Relaxed point defects in CsRbSn2P2 (P21/m)

Each is one defect in a periodic cell, named by the atoms that it adds and removes. Nearby atoms may have rearranged, and its site needn't be the most stable one. Unless it was free, the lattice is the bulk crystal's, which may come from another functional.

One P vacancy (Cs8P15Rb8Sn16, charge +1), relaxed in r2SCAN:
47
Lattice="8.1206 -7.9793 -0.0748 8.1206 7.9793 -0.0748 -0.2269 0 12.8331" pbc="T T T"
Sn 5.486 -4.941 0.434
Sn 13.604 -1.044 0.357
Sn 5.416 -0.908 0.366
Sn 5.412 2.911 0.364
P 11.087 -5.018 1.136
P 11.068 -1.021 1.114
P 11.069 3.02 1.112
P 2.968 -0.962 1.205
Cs 8.317 -6.983 2.517
Cs 8.276 -2.988 2.536
Cs 8.299 0.998 2.526
Cs 8.274 4.981 2.523
Rb 12.304 1 3.726
Rb 12.282 -2.971 3.793
Rb 4.161 -3.01 3.866
Rb 4.176 0.999 3.873
P 14.926 -1.001 5.099
P 6.805 -4.988 5.176
P 6.799 -0.99 5.202
P 6.798 2.983 5.203
Sn 9.398 -4.991 5.792
Sn 9.405 -0.991 5.805
Sn 9.405 2.99 5.803
Sn 1.277 -0.993 5.865
Sn 14.7 0.996 6.808
Sn 6.583 -3.001 6.894
Sn 6.597 0.997 6.919
Sn 6.583 4.995 6.894
P 9.185 -2.994 7.503
P 9.193 1.001 7.516
P 9.184 4.992 7.503
P 1.056 0.998 7.581
Rb 3.664 -1.026 8.863
Rb 11.84 -0.987 8.871
Rb 3.662 3.017 8.868
Rb 11.836 2.982 8.876
Cs 7.748 -1.005 10.144
Cs 7.745 3.003 10.147
Cs 7.724 -5.002 10.182
Cs 7.727 7 10.185
P 4.938 -2.904 11.507
P 13.072 0.999 11.511
P 4.929 4.905 11.501
Sn 10.523 5.012 12.246
Sn 10.517 -3.015 12.251
Sn 2.762 1.001 12.28
Sn 10.526 0.998 12.258

One P vacancy (Cs8P15Rb8Sn16, charge -1), relaxed in r2SCAN:
47
Lattice="8.1206 -7.9793 -0.0748 8.1206 7.9793 -0.0748 -0.2269 0 12.8331" pbc="T T T"
Sn 13.626 -1.028 0.339
Sn 5.512 -4.979 0.417
Sn 5.451 -0.699 0.419
Sn 5.417 2.71 0.472
P 11.046 -4.961 1.099
P 2.965 -0.987 1.14
P 11.097 -0.998 1.116
P 11.096 3.013 1.105
Cs 8.245 -2.97 2.45
Cs 8.255 4.96 2.419
Cs 8.342 -6.988 2.482
Cs 8.34 0.998 2.515
Rb 12.306 1.01 3.709
Rb 4.165 -2.996 3.814
Rb 12.276 -2.968 3.756
Rb 4.159 1.002 3.811
P 14.91 -1 5.1
P 6.785 -4.994 5.18
P 6.786 -1 5.202
P 6.776 2.995 5.201
Sn 9.402 -4.992 5.777
Sn 1.284 -0.994 5.849
Sn 9.406 -0.994 5.797
Sn 9.401 2.999 5.788
Sn 14.679 0.992 6.815
Sn 6.571 -3.009 6.895
Sn 6.573 0.998 6.909
Sn 6.57 5.002 6.897
P 9.191 -2.996 7.496
P 9.185 1.005 7.497
P 9.19 4.995 7.493
P 1.072 0.998 7.569
Rb 3.663 -1.049 8.917
Rb 11.823 -1.013 8.928
Rb 3.658 3.028 8.907
Rb 11.826 2.994 8.93
Cs 7.729 -4.992 10.232
Cs 7.735 -1.008 10.158
Cs 7.731 3.001 10.179
Cs 7.737 6.987 10.236
P 13.032 0.98 11.476
P 4.976 -2.874 11.601
P 4.948 4.838 11.6
Sn 10.518 -2.956 12.237
Sn 10.546 4.959 12.212
Sn 2.81 1.026 12.291
Sn 10.486 1 12.268

One Cs vacancy (Cs7P16Rb8Sn16, charge -1), relaxed in r2SCAN:
47
Lattice="8.1206 -7.9793 -0.0748 8.1206 7.9793 -0.0748 -0.2269 0 12.8331" pbc="T T T"
Sn 5.598 -1.023 0.338
Sn 13.58 -0.993 0.311
Sn 5.599 3.019 0.338
Sn 5.452 -4.992 0.39
P 11.022 -1.008 1.097
P 11.011 3.001 1.09
P 3.102 -1.015 1.207
P 3.103 3.007 1.207
Cs 8.336 -3.32 2.499
Cs 8.337 5.312 2.5
Cs 8.32 0.996 2.555
Rb 12.67 0.998 3.449
Rb 12.321 -2.953 3.723
Rb 4.206 -3.033 3.786
Rb 3.944 0.997 3.828
P 6.828 -1.033 5.127
P 6.83 3.025 5.125
P 14.887 -0.991 5.231
P 6.764 -4.997 5.306
Sn 9.363 -4.988 5.839
Sn 9.425 -1.011 5.787
Sn 9.429 3.006 5.785
Sn 1.246 -0.999 5.914
Sn 6.552 0.998 6.794
Sn 6.552 -2.945 6.923
Sn 14.683 0.996 6.934
Sn 6.55 4.936 6.925
P 9.158 -2.973 7.539
P 9.139 0.999 7.476
P 9.156 4.967 7.539
P 1.059 0.997 7.629
Rb 11.794 -0.989 8.863
Rb 11.794 2.982 8.863
Rb 3.669 -0.994 8.976
Rb 3.668 2.983 8.977
Cs 7.701 -5.002 10.205
Cs 7.715 -0.99 10.15
Cs 7.717 2.986 10.153
Cs 7.701 6.998 10.203
P 4.94 -3.022 11.481
P 4.966 0.998 11.503
P 13.009 0.998 11.454
P 4.934 5.016 11.48
Sn 10.464 0.993 12.238
Sn 10.537 5.025 12.249
Sn 10.535 -3.028 12.254
Sn 2.441 0.997 12.408

One Rb vacancy (Cs8P16Rb7Sn16, charge -1), relaxed in r2SCAN:
47
Lattice="8.1206 -7.9793 -0.0748 8.1206 7.9793 -0.0748 -0.2269 0 12.8331" pbc="T T T"
Sn 13.646 -0.972 0.308
Sn 5.52 -5.015 0.381
Sn 5.413 -1.032 0.433
Sn 5.415 3.024 0.435
P 10.948 -4.992 0.919
P 2.826 -0.995 0.995
P 11.14 -1.05 1.208
P 11.136 3.038 1.207
Cs 8.313 -3.003 2.514
Cs 8.139 0.994 2.55
Cs 8.312 4.995 2.514
Cs 8.543 -6.985 2.662
Rb 12.334 -3.375 3.698
Rb 12.339 0.997 3.724
Rb 4.214 -2.609 3.773
P 14.912 -1.014 5.114
P 6.784 -4.975 5.196
P 6.945 -1.017 5.198
P 6.948 3.005 5.198
Sn 9.396 -4.959 5.813
Sn 1.281 -1.025 5.891
Sn 9.511 -1.015 5.87
Sn 9.514 3.008 5.867
Sn 6.609 0.995 6.84
Sn 14.699 0.993 6.818
Sn 6.596 -2.98 6.902
Sn 6.598 4.974 6.9
P 9.187 -3.013 7.58
P 1.06 0.999 7.562
P 9.208 0.998 7.559
P 9.19 5.006 7.578
Rb 11.834 -1.012 8.868
Rb 11.835 3.002 8.865
Rb 3.702 -0.972 8.954
Rb 3.7 2.965 8.952
Cs 7.683 -0.978 10.141
Cs 7.683 2.973 10.137
Cs 7.71 -4.995 10.182
Cs 7.71 6.987 10.178
P 12.955 0.996 11.442
P 4.947 -3.003 11.516
P 4.949 4.995 11.519
P 5.019 0.997 11.576
Sn 2.42 0.996 12.118
Sn 10.515 -2.891 12.184
Sn 10.515 4.884 12.186
Sn 10.468 0.994 12.409

One Sn vacancy (Cs8P16Rb8Sn15, charge -2), loosely relaxed in r2SCAN:
47
Lattice="8.1206 -7.9793 -0.0748 8.1206 7.9793 -0.0748 -0.2269 0 12.8331" pbc="T T T"
Sn 5.581 -0.964 0.212
Sn 5.581 2.953 0.211
Sn 13.624 -1.008 0.284
Sn 5.508 -4.981 0.359
P 11.129 -0.994 1.191
P 11.134 2.984 1.191
P 3.148 -0.976 1.281
P 3.146 2.969 1.279
Cs 8.362 -6.985 2.503
Cs 8.289 -2.982 2.563
Cs 8.293 4.971 2.551
Cs 8.189 0.996 2.698
Rb 12.246 -2.963 3.845
Rb 4.119 -3.027 3.928
Rb 12.123 0.993 3.991
Rb 4.244 0.998 4.163
P 6.799 -5.078 5.147
P 14.914 -0.923 5.077
P 6.652 -1.107 5.239
P 6.668 3.099 5.219
Sn 9.396 -4.972 5.785
Sn 9.222 2.904 5.845
Sn 1.269 -1.018 5.863
Sn 9.21 -0.917 5.853
Sn 6.59 -3.055 6.842
Sn 14.785 0.992 6.817
Sn 6.595 5.028 6.843
P 9.214 -3.016 7.525
P 9.222 5.001 7.522
P 1.172 0.997 7.58
P 9.451 0.996 7.568
Rb 11.913 -0.988 8.74
Rb 3.777 -1.083 8.763
Rb 11.907 2.977 8.75
Rb 3.76 3.077 8.79
Cs 7.733 -0.982 9.977
Cs 7.734 2.973 9.983
Cs 7.695 -4.985 10.142
Cs 7.701 6.973 10.14
P 4.825 0.993 11.326
P 12.988 -2.972 11.388
P 4.869 -3.016 11.463
P 12.986 0.994 11.452
Sn 10.467 0.995 12.34
Sn 10.513 -3.023 12.369
Sn 2.399 0.995 12.438
Sn 10.516 5.014 12.37

One Sn vacancy (Cs8P16Rb8Sn15, charge -1, atomic moments summing to 0.4 μB), relaxed in r2SCAN:
47
Lattice="8.1206 -7.9793 -0.0748 8.1206 7.9793 -0.0748 -0.2269 0 12.8331" pbc="T T T"
Sn 5.568 -0.97 0.273
Sn 13.612 -1.015 0.315
Sn 5.578 2.959 0.265
Sn 5.494 -4.973 0.399
P 3.084 -0.986 1.243
P 11.093 -0.992 1.166
P 3.101 2.978 1.244
P 11.091 2.981 1.184
Cs 8.326 -6.966 2.465
Cs 8.293 5.002 2.514
Cs 8.26 -2.992 2.562
Cs 8.207 0.963 2.627
Rb 12.229 -2.954 3.782
Rb 4.153 -3.014 3.884
Rb 12.139 0.986 3.947
Rb 4.226 0.985 4.025
P 14.898 -0.914 5.093
P 6.807 -5.087 5.151
P 6.677 3.086 5.23
P 6.602 -1.071 5.323
Sn 9.402 -4.982 5.776
Sn 1.257 -0.984 5.836
Sn 9.181 -0.956 5.822
Sn 9.138 2.893 5.93
Sn 14.774 1.008 6.848
Sn 6.605 5.042 6.816
Sn 6.583 -3.069 6.873
P 9.22 -3.019 7.51
P 9.575 0.978 7.505
P 9.205 5.003 7.492
P 1.171 0.988 7.576
Rb 3.81 -1.063 8.775
Rb 11.922 -1.005 8.815
Rb 11.922 2.988 8.849
Rb 3.739 3.054 8.838
Cs 7.743 -0.989 9.983
Cs 7.751 2.957 10.019
Cs 7.72 -4.979 10.155
Cs 7.724 7.005 10.181
P 4.881 0.991 11.372
P 4.899 -3.003 11.496
P 13.035 0.997 11.482
P 4.905 4.996 11.486
Sn 10.513 -3.014 12.324
Sn 10.497 0.998 12.308
Sn 10.517 4.997 12.328
Sn 2.41 1 12.393

One interstitial P atom (Cs8P17Rb8Sn16, charge +1), loosely relaxed in r2SCAN:
49
Lattice="8.1206 -7.9793 -0.0748 8.1206 7.9793 -0.0748 -0.2269 0 12.8331" pbc="T T T"
Sn 14.117 -1.197 -0.029
Sn 5.992 3.193 0.047
Sn 5.096 -0.825 0.544
Sn 13.219 2.823 0.466
P 2.48 -0.727 0.827
P 10.605 2.719 0.758
P 10.944 -2.994 1.326
P 12.121 -1.186 1.646
P 3.991 3.171 1.717
Cs 8.089 -6.963 2.54
Cs 7.69 -2.99 2.52
Cs 8.085 0.983 2.547
Cs 8.152 4.988 2.618
Rb 3.961 -2.991 3.631
Rb 4.027 0.922 4.136
Rb 12.15 1.074 4.055
Rb 12.155 -2.994 4.498
P 14.908 -0.989 5.217
P 6.616 -4.98 5.28
P 6.615 -1.004 5.282
P 6.787 2.985 5.294
Sn 9.25 -4.979 5.704
Sn 9.249 -1.003 5.705
Sn 9.396 2.995 5.795
Sn 1.276 -0.999 5.868
Sn 14.729 0.994 6.922
Sn 6.544 -2.994 6.991
Sn 6.607 1.002 6.998
Sn 6.689 4.989 7.018
P 9.198 -2.991 7.427
P 1.126 1.037 7.545
P 9.244 0.961 7.472
P 9.307 4.989 7.517
Rb 11.875 -0.962 8.685
Rb 3.753 2.961 8.762
Rb 11.869 3 8.924
Rb 3.749 -1.004 8.999
Cs 7.994 2.916 10.092
Cs 7.998 7.063 10.093
Cs 7.591 -4.993 10.181
Cs 7.592 -0.992 10.172
P 12.98 -2.991 11.184
P 13.014 0.915 11.475
P 4.898 1.08 11.549
Sn 10.462 -2.987 11.616
P 4.989 -2.988 11.815
Sn 10.517 4.986 12.098
Sn 10.757 0.273 12.551
Sn 2.634 1.717 12.615

One interstitial P atom (Cs8P17Rb8Sn16, charge -1), loosely relaxed in r2SCAN:
49
Lattice="8.1206 -7.9793 -0.0748 8.1206 7.9793 -0.0748 -0.2269 0 12.8331" pbc="T T T"
Sn 5.576 -4.949 0.317
Sn 5.5 -1.051 0.26
Sn 5.479 2.73 0.301
P 6.399 5.528 0.344
Sn 13.507 -0.241 0.87
P 10.991 -1.006 0.972
P 11.098 -4.99 1.116
P 11.199 2.963 1.156
P 3.03 -1.021 1.253
Cs 8.39 -3.015 2.511
Cs 8.327 0.998 2.476
Cs 8.44 -6.979 2.604
Cs 8.601 4.943 2.731
Rb 12.598 -2.925 3.377
Rb 4.342 -3.004 3.715
Rb 4.238 1.04 3.782
Rb 12.252 1.034 3.974
P 14.988 -1.003 5.142
P 6.872 -5.004 5.187
P 6.848 -1.008 5.164
P 6.857 2.978 5.19
Sn 9.466 -4.998 5.832
Sn 9.447 -1.024 5.799
Sn 1.321 -1.01 5.948
Sn 9.439 2.985 5.859
Sn 14.717 0.99 6.843
Sn 6.596 -3.008 6.877
Sn 6.603 0.979 6.886
Sn 6.543 4.975 6.895
P 9.185 -2.995 7.518
P 9.198 0.961 7.527
P 1.055 0.995 7.634
P 9.13 4.964 7.561
Rb 3.7 -1.103 8.794
Rb 3.695 2.936 8.935
Rb 11.796 2.97 8.889
Rb 11.788 -1.062 8.957
Cs 7.72 -4.986 10.204
Cs 7.705 -1.02 10.221
Cs 7.686 2.986 10.217
Cs 7.624 6.945 10.272
P 4.74 0.789 11.343
P 4.882 -2.994 11.42
P 13.031 1.025 11.432
P 4.968 4.787 11.525
Sn 10.566 -3.052 12.201
Sn 10.5 1.077 12.208
Sn 10.521 4.975 12.289
Sn 2.316 0.923 12.372

One interstitial P atom (Cs8P17Rb8Sn16, charge -3), relaxed in r2SCAN:
49
Lattice="8.1206 -7.9793 -0.0748 8.1206 7.9793 -0.0748 -0.2269 0 12.8331" pbc="T T T"
Sn 5.563 -1.005 0.347
Sn 13.602 -1.006 0.312
Sn 5.512 -4.954 0.414
Sn 5.504 2.94 0.411
P 11.023 -1.004 1.046
P 11.065 -5.015 1.109
P 11.073 3.006 1.111
P 3.066 -1.009 1.265
Cs 8.33 -6.956 2.588
Cs 8.323 4.937 2.582
Cs 8.253 -2.962 2.787
Cs 8.264 0.952 2.797
Rb 12.439 -2.996 3.475
Rb 12.459 0.989 3.474
Rb 4.032 -3.069 3.983
Rb 4.044 1.049 3.952
P 6.429 -1.01 5.165
P 7.239 6.971 5.239
P 6.63 -5.056 5.252
P 6.6 3.05 5.259
Sn 9.809 -1.013 5.827
Sn 9.315 -5.093 5.852
Sn 9.295 3.083 5.851
Sn 1.646 -1.009 6.004
P 12.39 -0.994 6.105
Sn 14.493 0.786 6.791
Sn 6.558 -2.936 6.878
Sn 6.543 0.919 6.875
Sn 6.31 5.207 6.86
P 9.19 -3.005 7.449
P 9.172 0.986 7.442
P 9.545 4.958 7.595
P 1.391 0.998 7.674
Rb 12.01 2.846 8.587
Rb 3.886 3.082 8.683
Rb 3.88 -1.016 8.877
Rb 11.512 -1.011 9.235
Cs 7.741 -5.059 9.972
Cs 7.736 3.047 9.951
Cs 7.745 6.964 9.97
Cs 7.665 -1.003 10.087
P 4.874 -3.027 11.517
P 4.863 1.011 11.515
P 13.036 1.017 11.5
P 4.911 4.948 11.574
Sn 10.454 -3.048 12.246
Sn 10.46 1.041 12.246
Sn 10.473 5.032 12.289
Sn 2.344 0.932 12.368

One interstitial P atom (Cs8P17Rb8Sn16, charge -2, atomic moments summing to 0.5 μB), loosely relaxed in r2SCAN:
49
Lattice="8.1206 -7.9793 -0.0748 8.1206 7.9793 -0.0748 -0.2269 0 12.8331" pbc="T T T"
Sn 5.538 -1.006 0.347
Sn 13.578 -1.008 0.324
Sn 5.486 -4.947 0.423
Sn 5.484 2.929 0.42
P 11.049 -5.009 1.114
P 11.002 -1.003 1.051
P 11.053 2.999 1.117
P 3.049 -1.009 1.271
Cs 8.33 -6.96 2.531
Cs 8.322 4.942 2.527
Cs 8.267 -2.966 2.757
Cs 8.278 0.955 2.776
Rb 12.421 -3.001 3.485
Rb 12.447 0.999 3.473
Rb 4.058 1.049 3.941
Rb 4.037 -3.075 3.96
P 6.488 -1.014 5.167
P 7.199 6.968 5.162
P 6.637 -5.061 5.258
P 6.609 3.057 5.267
Sn 9.298 -5.076 5.84
Sn 9.809 -1.015 5.82
Sn 9.277 3.069 5.839
Sn 1.595 -1.01 6.021
P 12.397 -0.982 6.176
Sn 14.563 0.783 6.777
Sn 6.584 -2.938 6.876
Sn 6.568 0.918 6.867
Sn 6.391 5.206 6.861
P 9.2 -2.989 7.447
P 9.181 0.968 7.434
P 9.481 4.959 7.58
P 1.334 0.999 7.654
Rb 11.989 2.854 8.61
Rb 3.871 3.081 8.7
Rb 3.86 -1.018 8.882
Rb 11.48 -1.012 9.312
Cs 7.736 -5.049 10.011
Cs 7.734 3.039 9.986
Cs 7.717 6.967 9.992
Cs 7.659 -1.005 10.124
P 4.888 -3.03 11.505
P 4.879 1.012 11.502
P 13.07 1.021 11.5
P 4.951 4.942 11.573
Sn 10.497 -3.049 12.239
Sn 10.494 1.041 12.236
Sn 10.496 5.028 12.288
Sn 2.37 0.936 12.367

One interstitial Cs atom (Cs9P16Rb8Sn16, charge +1), relaxed in r2SCAN:
49
Lattice="8.1206 -7.9793 -0.0748 8.1206 7.9793 -0.0748 -0.2269 0 12.8331" pbc="T T T"
Sn 13.591 -0.846 0.287
Sn 5.469 -4.899 0.381
Sn 5.488 -0.974 0.368
Sn 5.515 3.061 0.357
P 11.075 -4.936 1.048
P 11.013 -0.825 0.997
P 11.029 3.069 0.995
P 2.918 -0.993 1.101
Cs 8.295 -6.886 2.374
Cs 8.271 -2.924 2.389
Cs 8.335 1.079 2.407
Cs 8.33 5.071 2.419
Cs 12.443 -2.787 3.421
Rb 4.398 0.925 3.407
Rb 12.31 1.092 3.622
Rb 4.171 -2.924 3.707
P 15.083 -0.834 4.988
P 6.926 3.059 5.04
P 6.907 -0.971 5.075
P 6.396 -4.898 5.392
Sn 8.978 -4.899 5.572
Sn 9.52 -0.961 5.669
Sn 9.526 3.076 5.667
Sn 1.441 -0.825 5.757
Rb 3.975 3.051 6.439
Sn 6.774 5.132 6.723
Sn 6.773 1.028 6.76
Sn 14.728 0.961 6.872
Sn 6.606 -2.78 6.952
P 9.274 -2.965 7.369
P 9.33 1.066 7.37
P 9.325 5.102 7.357
P 1.143 1.164 7.464
Rb 11.884 3.079 8.732
Rb 3.745 -0.896 8.938
Rb 11.866 -0.925 8.858
Rb 3.203 3.076 9.639
Cs 7.683 3.081 9.99
Cs 7.625 -4.903 10.098
Cs 7.776 -0.89 10.111
Cs 7.761 7.043 10.098
P 13.116 1.109 11.401
P 4.986 -2.926 11.479
P 13.088 -2.879 11.467
P 4.981 1.042 11.525
Sn 10.541 1.136 12.073
Sn 10.533 5.031 12.106
Sn 10.524 -2.869 12.236
Sn 2.415 1.005 12.293

One interstitial Rb atom (Cs8P16Rb9Sn16, charge +1), loosely relaxed in r2SCAN:
49
Lattice="8.1206 -7.9793 -0.0748 8.1206 7.9793 -0.0748 -0.2269 0 12.8331" pbc="T T T"
Sn 13.585 -0.971 0.242
Sn 5.468 2.968 0.322
Sn 5.477 -4.95 0.467
Sn 5.481 -1.04 0.47
P 11.042 -5.019 1.07
P 11.037 -0.966 1.06
P 11.038 3.007 1.116
P 2.922 -1.016 1.198
Cs 8.238 -6.964 2.464
Cs 8.24 0.976 2.463
Cs 8.396 4.986 2.487
Cs 8.332 -2.997 2.603
Rb 12.808 -2.984 2.966
Rb 4.154 1.015 3.73
Rb 12.27 0.976 3.657
Rb 4.132 -2.996 3.862
P 14.891 -1.064 5.111
P 6.681 -5.017 5.241
P 6.693 -0.974 5.235
P 6.776 3.058 5.185
Sn 9.433 2.855 5.625
Sn 1.308 -0.863 5.702
Sn 9.234 -5.048 5.859
Sn 9.248 -0.951 5.854
Rb 12.053 -3.024 6.19
Sn 14.578 0.903 6.837
Sn 6.498 -2.992 6.929
Sn 6.469 1.084 6.905
Sn 7.073 4.987 6.987
P 9.655 4.985 7.167
P 9.077 1.065 7.518
P 9.103 -2.996 7.569
P 0.946 0.92 7.6
Rb 3.713 -1.001 8.95
Rb 11.832 2.994 8.871
Rb 11.574 -0.836 9.184
Rb 3.436 2.823 9.276
Cs 7.646 -4.993 10.179
Cs 7.652 -0.99 10.179
Cs 7.701 3.014 10.191
Cs 7.703 6.958 10.198
P 12.986 -2.994 11.396
P 13.073 1.066 11.478
P 4.954 -2.993 11.573
P 4.953 0.929 11.561
Sn 10.45 -2.996 12.246
Sn 10.509 1.056 12.228
Sn 10.528 4.988 12.227
Sn 2.389 0.937 12.315

One interstitial Sn atom (Cs8P16Rb8Sn17, charge +2), relaxed in r2SCAN:
49
Lattice="8.1206 -7.9793 -0.0748 8.1206 7.9793 -0.0748 -0.2269 0 12.8331" pbc="T T T"
Sn 13.553 -1.003 0.323
Sn 5.534 -4.936 0.44
Sn 5.581 -0.995 0.389
Sn 5.539 2.921 0.425
P 3.047 -1.012 1.234
P 2.983 2.938 1.234
P 11.091 3.039 1.15
P 10.943 -1.006 1.37
Cs 8.282 -7.044 2.489
Cs 8.277 5.032 2.478
Cs 8.269 -3.104 2.774
Cs 8.278 1.096 2.786
Rb 4.146 -2.983 3.895
Rb 12.266 -3.012 3.886
Rb 4.147 0.969 3.888
Rb 12.272 1.006 3.874
P 6.812 -5.101 5.133
P 14.917 -1.005 5.119
P 6.81 3.09 5.134
P 6.805 -1.007 5.183
Sn 9.409 -5.073 5.783
Sn 9.407 -1.002 5.791
Sn 9.408 3.068 5.785
Sn 1.273 -1.004 5.886
Sn 6.55 -3.109 6.783
Sn 14.69 0.962 6.843
Sn 6.547 1.097 6.782
Sn 6.568 5.008 6.918
P 9.152 -3.046 7.446
P 9.148 1.041 7.447
P 9.166 4.99 7.534
P 1.049 0.984 7.605
Rb 11.737 -1.002 8.847
Rb 3.735 2.976 8.843
Rb 11.855 3.001 8.773
Rb 3.589 -1.009 8.918
Cs 7.275 -1.003 9.461
Cs 7.707 6.978 10.084
Cs 7.799 -4.94 10.189
Cs 7.797 2.933 10.191
P 4.981 -2.987 11.546
P 4.946 0.978 11.531
P 13.079 0.993 11.491
P 4.966 4.984 11.562
Sn 2.415 0.924 12.345
Sn 10.556 5.046 12.25
Sn 10.693 -3.06 12.416
Sn 10.687 1.051 12.418
Sn 8.604 -1.001 12.62

One interstitial Sn atom (Cs8P16Rb8Sn17, charge +1, atomic moments summing to 0.5 μB), loosely relaxed in r2SCAN:
49
Lattice="8.1206 -7.9793 -0.0748 8.1206 7.9793 -0.0748 -0.2269 0 12.8331" pbc="T T T"
Sn 13.514 -1.005 0.326
Sn 5.6 -4.9 0.441
Sn 5.6 2.891 0.43
Sn 5.625 -0.998 0.459
P 2.98 -1.011 1.231
P 11.206 3.142 1.237
P 10.918 -1.011 1.306
P 3.101 2.828 1.333
Cs 8.291 -7.04 2.449
Cs 8.284 5.03 2.444
Cs 8.292 -3.053 2.69
Cs 8.295 1.045 2.705
Rb 12.275 -3.014 3.83
Rb 12.279 1.003 3.822
Rb 4.163 -2.925 3.894
Rb 4.162 0.909 3.899
P 6.833 -5.1 5.093
P 14.907 -1.006 5.107
P 6.831 3.089 5.096
P 6.822 -1.008 5.198
Sn 9.42 -5.06 5.778
Sn 9.419 -1.003 5.8
Sn 9.418 3.056 5.782
Sn 1.26 -1.005 5.878
Sn 6.528 -3.138 6.763
Sn 14.668 0.975 6.817
Sn 6.524 1.125 6.764
Sn 6.543 4.996 6.894
P 9.117 -3.045 7.452
P 9.113 1.039 7.453
P 9.139 4.989 7.525
P 1.026 0.985 7.595
Rb 11.839 3.007 8.824
Rb 3.717 2.969 8.902
Rb 3.491 -1.006 9.006
Rb 11.606 -1.003 8.983
Cs 7.124 -1.006 9.419
Cs 7.649 6.979 10.11
Cs 7.798 -4.927 10.221
Cs 7.794 2.921 10.228
P 13.06 1.014 11.506
P 5.014 -2.961 11.559
P 4.989 0.952 11.552
P 4.947 4.966 11.571
Sn 10.584 5.045 12.272
Sn 8.764 -0.98 12.359
Sn 2.451 0.929 12.37
Sn 10.675 -3.181 12.457
Sn 10.678 1.165 12.466

P in place of one Cs atom (Cs7P17Rb8Sn16, charge -2), relaxed in r2SCAN:
48
Lattice="8.1206 -7.9793 -0.0748 8.1206 7.9793 -0.0748 -0.2269 0 12.8331" pbc="T T T"
Sn 13.597 -1.058 0.235
Sn 5.68 2.997 0.199
Sn 5.502 -4.918 0.314
Sn 5.616 -0.983 0.256
P 11.055 -1.01 1.064
P 11.083 2.997 1.098
P 3.199 -1.042 1.288
P 3.291 3.05 1.282
Cs 8.406 -3.283 2.454
Cs 8.311 5.463 2.532
Cs 8.396 1.042 2.579
Rb 13.016 0.908 3.2
P 8.373 -6.517 3.827
Rb 4.172 -3.133 3.894
Rb 12.261 -2.947 3.894
Rb 3.935 0.999 3.856
P 6.866 -1.058 5.015
P 6.988 -5.345 5.145
P 6.787 2.993 5.148
P 14.724 -1.095 5.436
Sn 1.078 -0.734 5.695
Sn 9.438 -1.015 5.829
Sn 9.39 3.047 5.821
Sn 9.54 -5.135 5.851
Sn 6.689 -3.016 6.734
Sn 6.56 0.93 6.775
Sn 14.643 0.964 7.027
Sn 6.572 4.808 7.086
P 9.129 0.999 7.466
P 9.14 4.959 7.553
P 9.059 -2.836 7.663
P 1.031 0.963 7.696
Rb 3.653 -1.041 8.758
Rb 11.823 -0.98 8.781
Rb 11.763 2.958 8.831
Rb 3.635 3 8.919
Cs 7.705 -4.97 10.168
Cs 7.766 2.956 10.179
Cs 7.75 6.955 10.248
Cs 7.743 -0.898 10.279
P 4.894 -2.974 11.386
P 4.807 0.987 11.424
P 13.071 1.003 11.437
P 4.899 5.009 11.376
Sn 10.533 1.015 12.224
Sn 10.556 -3.086 12.281
Sn 10.54 5.05 12.302
Sn 2.367 1.025 12.586

P in place of one Cs atom (Cs7P17Rb8Sn16, charge -4), loosely relaxed in r2SCAN:
48
Lattice="8.1206 -7.9793 -0.0748 8.1206 7.9793 -0.0748 -0.2269 0 12.8331" pbc="T T T"
Sn 13.565 -1.123 0.132
Sn 5.475 -0.801 0.066
Sn 5.474 2.795 0.061
Sn 5.451 -4.865 0.208
Sn 1.699 0.998 1.03
P 11.071 -0.996 1.08
P 11.077 2.986 1.084
P 3.276 -1.124 1.462
P 3.278 3.119 1.458
Cs 8.244 -3.274 2.377
Cs 8.245 5.271 2.381
Cs 8.461 1 2.692
Rb 13.402 0.993 2.993
P 8.672 -6.979 3.266
Rb 4.137 0.996 3.9
Rb 12.18 -2.829 3.972
Rb 4.057 -3.155 4.051
P 6.801 -1.057 5.18
P 6.793 3.052 5.185
Sn 9.301 -5.182 5.258
P 6.696 -4.917 5.34
P 14.822 -1.072 5.261
Sn 1.185 -0.802 5.334
Sn 9.386 -1.056 5.922
Sn 9.38 3.053 5.922
Sn 6.581 0.995 6.842
Sn 14.814 0.994 6.889
Sn 6.652 -2.954 7.053
Sn 6.65 4.953 7.057
P 1.209 0.998 7.25
P 9.139 0.999 7.566
P 9.174 -2.926 7.683
P 9.174 4.927 7.681
Rb 3.696 -1.01 8.612
Rb 3.696 3.004 8.606
Rb 11.831 -0.969 8.771
Rb 11.828 2.965 8.77
Cs 7.826 -5.034 10.185
Cs 7.761 -0.954 10.241
Cs 7.756 2.95 10.235
Cs 7.835 7.03 10.199
P 4.677 0.994 11.149
P 12.9 -3.045 11.23
P 4.786 -2.942 11.309
P 13.062 0.997 11.374
Sn 10.535 0.997 12.224
Sn 10.509 -3.154 12.37
Sn 10.515 5.141 12.375

P in place of one Rb atom (Cs8P17Rb7Sn16, charge -2), relaxed in r2SCAN:
48
Lattice="8.1206 -7.9793 -0.0748 8.1206 7.9793 -0.0748 -0.2269 0 12.8331" pbc="T T T"
Sn 5.488 -4.932 0.291
Sn 13.654 -0.777 0.327
Sn 5.474 -1.047 0.367
P 10.646 -4.927 0.554
Sn 5.062 2.497 0.961
P 11.139 -1.043 1.226
P 2.994 -0.686 1.199
P 11.173 3.078 1.337
Cs 8.082 4.993 2.289
Cs 8.298 -3.01 2.471
P 4.32 0.479 2.573
Cs 8.101 0.931 2.616
Cs 8.693 -6.946 2.783
Rb 12.263 -3.509 3.7
Rb 12.387 0.957 3.721
Rb 4.243 -2.629 3.885
P 14.897 -1.041 5.14
P 6.772 -4.972 5.235
P 7.063 -1.049 5.238
P 6.978 3.009 5.184
Sn 9.395 -4.914 5.833
Sn 1.267 -1.098 5.901
Sn 9.513 2.998 5.919
Sn 9.587 -1.018 5.985
Sn 6.577 0.991 6.809
Sn 14.719 0.978 6.839
Sn 6.638 -2.969 6.948
Sn 6.574 4.934 6.914
P 1.088 1.002 7.528
P 9.159 1.009 7.633
P 9.15 4.981 7.649
P 9.211 -3.04 7.666
Rb 11.893 2.956 8.666
Rb 11.884 -1.002 8.914
Rb 3.695 -0.938 8.89
Rb 3.731 3.063 9.098
Cs 7.65 7.04 10.137
Cs 7.68 -0.969 10.165
Cs 7.764 -4.951 10.329
Cs 7.678 3.029 10.303
P 4.74 -3.067 11.327
P 12.826 1.109 11.41
P 5.04 1.009 11.62
P 5.181 5.112 11.723
Sn 10.748 -2.717 11.999
Sn 2.422 0.91 11.973
Sn 10.562 4.964 12.397
Sn 10.407 1.056 12.501
